Relaxed surfaces of Pd7CdBrF15 (R3)

Miller indices refer to the conventional cell with roughly a = 7.8 Å, c = 18.2 Å. A slab's termination, or an adsorbate's site, needn't be the most stable one. Unless it was free, the lattice is the bulk crystal's, which may come from another functional.

A (01-12) slab (2 Br, 2 Cd, 30 F and 14 Pd atoms, net moment 1.8 μB), relaxed in r2SCAN with the first 17 atoms held:
48
Lattice="7.5431 0 0 0.1629 7.8622 0 0 0 24.3244" pbc="T T F"
Cd 4.683 3.918 10.648
Pd 4.363 0.063 10.666
Pd 0.632 0 10.803
Pd 0.801 3.896 10.791
F 3.774 2.031 11.528
F 0.192 5.845 11.56
F 2.713 7.151 11.596
F 6.539 3.184 11.738
F 2.119 3.954 12.587
F 4.67 5.075 12.615
F 0.897 1.265 12.653
Br 5.547 0.038 12.802
Pd 2.818 5.877 13.424
Pd 2.766 2.014 13.458
Pd 6.597 5.726 13.46
Pd 6.609 2.071 13.597
F 0.931 6.511 14.241
Br 2.402 4.298 6.797
F 6.256 0.378 7.346
F 4.768 6.062 7.288
F 0.97 1.769 7.372
Pd 2.785 2.254 7.999
Pd 2.911 6.295 8.009
Pd 6.658 2.205 8.061
Pd 6.61 6.302 8.109
F 4.694 2.671 8.625
F 3.186 0.313 8.769
F 6.999 4.111 8.813
F 1.008 6.627 8.777
F 6.303 0.627 9.99
F 2.671 4.45 9.951
F 5.145 5.978 9.971
F 1.211 1.921 10.086
F 4.657 2.685 14.169
F 7.344 3.926 14.218
F 3.173 7.86 14.297
F 6.893 0.834 15.538
F 1.717 2.278 15.452
F 3.244 4.654 15.518
F 5.599 6.164 15.634
Cd 1.44 0.005 15.923
Pd 5.086 0.335 16.248
Pd 1.386 4.164 16.195
Pd 5.199 4.165 16.181
F 4.783 2.255 16.819
F 7.074 3.782 16.873
F 1.174 5.966 16.948
F 3.51 7.773 17.021

A (01-12) slab (2 Br, 2 Cd, 30 F and 14 Pd atoms, net moment 2 μB), relaxed in r2SCAN with the first 20 atoms held:
48
Lattice="7.5431 0 0 0.1629 7.8622 0 0 0 24.4409" pbc="T T F"
Br 4.95 0.036 10.124
Pd 2.22 5.876 10.746
Pd 2.169 2.013 10.78
Pd 6 5.724 10.782
Pd 6.012 2.07 10.919
F 6.793 3.921 11.58
F 0.334 6.51 11.563
F 4.063 2.743 11.677
F 2.707 7.837 11.854
F 1.03 2.068 12.613
F 2.288 4.694 12.587
F 6.05 0.807 12.728
F 4.874 5.822 12.683
Pd 0.374 3.994 13.385
Cd 0.694 7.848 13.366
Pd 4.187 3.93 13.522
Pd 4.356 7.827 13.509
F 7.328 5.961 14.247
F 3.583 1.913 14.279
F 6.105 3.22 14.315
F 5.27 0.047 7.177
F 1.465 3.941 7.181
F 3.762 5.768 7.241
F 7.535 1.628 7.396
Pd 3.54 7.609 7.906
Pd 7.288 3.524 8.022
Pd 7.289 7.562 8.006
Cd 3.389 3.867 8.256
F 3.023 1.677 8.62
F 6.964 5.504 8.645
F 1.695 7.133 8.687
F 5.527 3.102 8.878
F 1.756 3.945 9.921
F 4.076 5.12 9.998
F 0.289 1.382 10.123
F 2.521 7.236 14.397
F 4.078 5.181 15.573
F 5.521 7.61 15.575
F 0.217 1.017 15.67
Br 1.414 3.6 15.661
Pd 5.792 1.66 16.23
Pd 5.997 5.548 16.223
Pd 2.13 1.425 16.35
Pd 2.18 5.685 16.378
F 6.125 3.576 16.926
F 3.944 1.933 17.009
F 0.285 6.014 17.019
F 2.703 7.463 17.14

A (10-11) slab (2 Br, 2 Cd, 30 F and 14 Pd atoms, net moment 4 μB), relaxed in r2SCAN with the first 18 atoms held:
48
Lattice="7.4891 0 0 3.416 6.7253 0 0 0 26.179" pbc="T T F"
F 8.993 3.322 11.361
Pd 8.821 5.534 11.423
Pd 5.061 5.653 11.356
Pd 7.21 2.042 11.459
Pd 3.4 2.22 11.488
F 5.278 0.97 11.555
F 2.73 0.409 12.529
F 3.197 5.864 12.458
Br 6.05 3.822 12.634
F 7.834 1.682 13.545
F 3.16 3.019 13.565
F 8.355 5.35 13.703
F 5.107 1.201 14.604
Cd 10.362 6.588 14.585
Pd 6.747 6.712 14.636
Pd 8.796 3.277 14.686
Pd 4.981 3.37 14.779
F 4.904 5.571 14.807
F 7.351 1.055 7.346
F 7.77 6.223 7.356
F 4.969 3.232 7.57
F 9.036 3.296 8.088
Pd 1.621 1.243 8.235
Pd 3.379 4.514 8.346
Cd 6.91 4.453 8.253
F 5.055 5.899 8.258
Pd 5.408 1.095 8.359
F 3.376 1.457 9.287
F 9.513 5.885 9.345
F 6.567 2.585 9.476
F 4.013 4.048 10.346
F 6.979 5.387 10.289
F 0.823 0.592 10.417
F 2.104 1.465 15.538
F 9.888 4.779 15.709
F 6.906 3.551 15.786
F 7.415 6.19 16.72
F 7.128 0.817 16.829
F 4.277 2.973 16.858
Pd 6.884 4.48 17.736
Pd 1.415 0.956 17.827
Pd 5.136 1.118 17.808
F 8.997 3.051 17.821
Pd 3.126 4.293 17.976
F 4.762 5.568 18.034
F 6.281 2.819 18.665
F 3.153 1.076 18.761
Br 9.2 5.761 19.277

A (2-1-16) slab (5 Br, 5 Cd, 75 F and 35 Pd atoms, net moment 2 μB), relaxed in r2SCAN with the first 37 atoms held:
120
Lattice="10.7834 0 0 -5.2131 12.3182 0 0 0 26.5741" pbc="T T F"
F 7.814 3.665 11.099
F 5.251 4.488 11.178
F -0.99 10.607 11.196
F 4.418 10.77 11.191
F -0.018 4.488 11.323
Pd 3.497 2.104 11.996
Pd 0.883 8.098 12.009
Pd 8.91 1.875 12.053
Pd 6.42 8.019 12.156
F -3.627 11.6 12.835
F 2.722 5.492 12.884
F 8.233 5.651 12.887
F 1.924 11.627 12.852
Cd 6.428 4.286 13.108
F -2.506 8.402 13.115
F 9.835 0.262 13.249
F 1.672 2.305 13.203
Pd -1.79 10.403 13.223
F 7.157 2.138 13.271
Pd 0.891 4.357 13.301
F 0.15 6.489 13.264
Pd 3.761 10.525 13.26
F 5.575 6.387 13.37
Br 4.253 0.363 13.511
F 2.626 8.499 13.509
F -0.965 3.123 13.605
F 4.443 3.286 13.601
F 0.063 9.322 13.587
F 5.578 9.322 13.732
Pd 0.908 0.613 14.419
Pd -1.691 6.938 14.406
Pd 3.722 6.709 14.462
Pd 6.445 0.535 14.565
F 7.181 4.116 15.245
F 1.949 4.143 15.261
F -2.466 10.326 15.293
F 3.045 10.485 15.296
F 2.484 2.108 7.207
Br -0.968 2.928 7.743
F -2.526 11.614 7.703
Pd 3.228 3.81 7.906
F 4.886 2.707 8.006
Pd 3.814 0.892 8.094
F 4.945 9.563 8.128
Pd -4.236 10.652 8.063
Pd 8.85 0.836 8.194
F 7.146 1.773 8.193
F 1.458 4.628 8.162
F 2.235 8.345 8.205
F -3.157 8.999 8.206
F 10.719 0.018 8.351
F 2.649 11.419 8.383
F 6.839 4.892 8.472
F 3.992 5.566 8.533
F -0.483 9.407 8.594
F -0.98 5.84 8.843
Cd 0.418 7.418 8.764
F -0.058 12.087 8.936
Pd 5.751 6.326 9.272
Pd 0.687 3.197 9.416
Pd 3.285 9.732 9.435
Pd 6.322 3.144 9.629
Pd -2.033 9.655 9.737
F 7.317 6.918 10.355
F 1.611 6.675 10.52
F 7.904 0.693 10.625
F 2.524 0.778 10.581
F -0.129 1.764 10.654
F 2.417 3.536 10.672
Br 4.395 7.798 10.66
Pd -1.724 5.637 10.845
F -0.826 7.63 10.829
F 1.6 9.785 10.783
Cd -4.515 11.964 10.823
F 5.343 1.689 10.889
Pd 3.329 5.478 10.852
F -3.676 9.758 10.906
Pd 0.88 11.894 10.875
F 8.298 0.935 15.41
Pd 3.762 3.063 15.505
F 7.27 7.233 15.537
Pd 8.895 2.893 15.635
F 1.875 6.891 15.6
Cd 1.262 9.077 15.644
F 4.776 5.316 15.69
Pd 6.445 9.199 15.694
F 5.701 11.291 15.724
F -0.71 8.154 15.794
F 0.434 11.197 15.76
F 2.478 0.779 15.917
F 5.398 1.971 15.861
F 4.654 8.037 15.94
F -0.026 1.855 15.951
Br -1.061 5.114 15.997
Pd 4.02 11.591 16.824
Pd 6.273 5.854 16.914
Pd -1.341 11.475 16.93
Pd 1.1 5.469 17.001
F 3.355 2.924 17.486
F 2.33 8.815 17.595
Cd 1.388 1.758 17.668
F 8.343 2.401 17.667
F 2.338 11.907 17.796
F 2.963 5.861 17.911
F -3.588 9.064 17.924
F -0.793 9.667 17.996
Pd 6.695 1.378 18.064
Pd -1.823 7.966 18.059
F 0.767 3.736 18.179
F 7.783 6.334 18.189
F -0.124 6.887 18.203
F -2.993 12.012 18.232
F 4.996 0.391 18.326
Pd 4.599 4.554 18.422
F 10.431 0.186 18.468
Pd 3.688 7.706 18.48
Pd 6.224 10.759 18.569
F 5.989 3.088 18.801
F 4.999 6.488 19.345
Br 4.422 9.63 19.615

A (01-15) slab (4 Br, 4 Cd, 60 F and 28 Pd atoms, net moment 4 μB), relaxed in r2SCAN with the first 41 atoms held:
96
Lattice="7.8638 0 0 3.6907 12.8037 0 0 0 28.6001" pbc="T T F"
F 9.47 8.331 11.488
F 3.576 10.683 11.667
F 1.796 5.45 11.874
Br 7.704 3.268 12.264
F 6.373 0.129 12.392
F 6.894 6.479 12.427
Pd 5.548 2.145 12.468
F 4.858 4.237 12.508
Pd 3.6 8.491 12.474
Pd 7.564 8.565 12.522
F 8.288 10.695 12.481
Pd 1.895 2.008 12.555
F 3.762 1.056 12.842
F 5.637 11.776 13.012
F 5.535 8.756 13.446
F 3.684 6.54 13.548
Cd 3.545 11.871 13.887
Pd 1.759 5.55 14.048
Pd 5.622 5.59 14.029
Pd 7.549 12.081 14.005
F 2.528 3.468 14.07
F 8.835 7.569 14.099
F 2.85 9.715 14.087
F 0.634 1.187 14.168
F 5.623 2.366 14.667
F 7.593 4.718 14.846
F 9.503 12.289 15.052
Br 7.548 10.107 15.442
F 3.047 0.514 15.606
F 6.217 6.968 15.571
Pd 5.392 8.984 15.646
Pd 7.617 2.526 15.652
Pd 3.717 2.6 15.701
F 4.441 4.73 15.66
Pd 9.603 8.847 15.734
F 4.702 11.075 15.687
F 3.606 7.895 16.02
F 1.79 5.811 16.191
F 1.688 2.791 16.624
F 7.701 0.575 16.726
Cd 7.562 5.906 17.066
F 7.863 4.842 7.049
F 5.697 6.565 7.666
Pd 6.002 4.556 7.779
F 6.35 2.604 7.907
Pd 1.884 4.468 7.877
F 3.975 4.231 8.341
Br 3.894 9.106 8.297
F 1.608 1.406 8.67
F 2.36 6.302 9.005
Pd 5.882 7.994 9.085
Pd 9.673 8.224 9.18
F 8.396 3.796 9.436
Pd 7.507 1.67 9.477
F 8.975 10.085 9.453
F 10.492 12.444 9.478
F 7.747 7.284 9.632
Pd 3.274 1.366 9.724
F 6.896 12.12 9.657
F 5.821 5.087 10.094
F 5.146 1.562 10.415
F 6.115 9.412 10.548
F 2.901 3.103 10.739
Cd 3.732 5.19 10.703
Pd 5.275 11.388 10.692
Pd 7.74 5.334 10.841
F 4.266 7.268 10.942
Pd 9.383 11.541 10.887
F 0.957 0.578 11.069
F 4.92 1.291 17.143
F 10.183 10.423 17.102
Pd 9.349 12.238 17.076
Pd 3.794 6.049 17.207
Pd 5.202 12.452 17.212
F 6.675 3.577 17.406
F 8.24 8.06 17.478
F 6.824 11.588 17.905
F 5.701 6.26 18.095
F 5.556 9.136 18.345
F 2.207 1.09 18.486
F 3.064 7.387 18.617
Pd 1.453 3.077 18.726
F 8.554 4.982 18.808
Pd 5.657 2.749 18.966
Br 3.73 4.179 18.973
Pd 7.608 9.268 18.96
F 9.541 12.284 19.121
Pd 3.571 9.169 19.166
F 7.469 1.833 19.437
F 9.486 9.345 19.718
Cd 7.24 12.647 19.877
Pd 11.42 12.676 19.851
F 3.976 10.804 20.201
F 4.686 1.683 20.34
F 7.149 10.528 20.395
F 1.55 0.242 20.8
